Relaxed crystal structures

Ti2ReGe2 (P4/mbm), relaxed in r2SCAN:
{"group": "P4/mbm", "cell": {"a": 6.522, "c": 3.579}, "sites": [["Ti", "4g", 0.1681, 0.6681, 0], ["Re", "2b", 0, 0, 0.5], ["Ge", "4h", 0.3651, 0.8651, 0.5]]}

Ti2WGe2 (Immm), relaxed in r2SCAN:
{"group": "Immm", "cell": {"a": 7.593, "b": 5.8, "c": 3.675}, "sites": [["Ti", "4f", 0.2191, 0.5, 0], ["W", "2a", 0, 0, 0], ["Ge", "4h", 0, 0.2946, 0.5]]}

Ti2WGe2 (Pmc21), relaxed in r2SCAN:
{"group": "Pmc2_1", "cell": {"a": 3.453, "b": 6.746, "c": 6.665}, "sites": [["W", "2a", 0, 0.9154, 0.67], ["Ti", "2a", 0, 0.5868, 0.3272], ["Ti", "2b", 0.5, 0.755, -0.0098], ["Ge", "2b", 0.5, 0.1216, 0.8606], ["Ge", "2b", 0.5, 0.3919, 0.1272]]}

Ti2TaGe2 (Pmc21), relaxed in r2SCAN:
{"group": "Pmc2_1", "cell": {"a": 3.523, "b": 6.755, "c": 6.756}, "sites": [["Ta", "2a", 0, 0.9186, 0.67], ["Ti", "2a", 0, 0.5821, 0.3349], ["Ti", "2b", 0.5, 0.7533, 0.9989], ["Ge", "2b", 0.5, 0.1239, 0.8677], ["Ge", "2b", 0.5, 0.3892, 0.1353]]}

Ti2TaGe2 (Cmmm), relaxed in r2SCAN:
{"group": "Cmmm", "cell": {"a": 9.608, "b": 9.499, "c": 3.525}, "sites": [["Ta", "4g", 0.1679, 0, 0], ["Ti", "4i", 0, 0.3328, 0], ["Ti", "4f", 0.25, 0.25, 0.5], ["Ge", "4h", 0.3689, 0, 0.5], ["Ge", "4j", 0, 0.1364, 0.5]]}
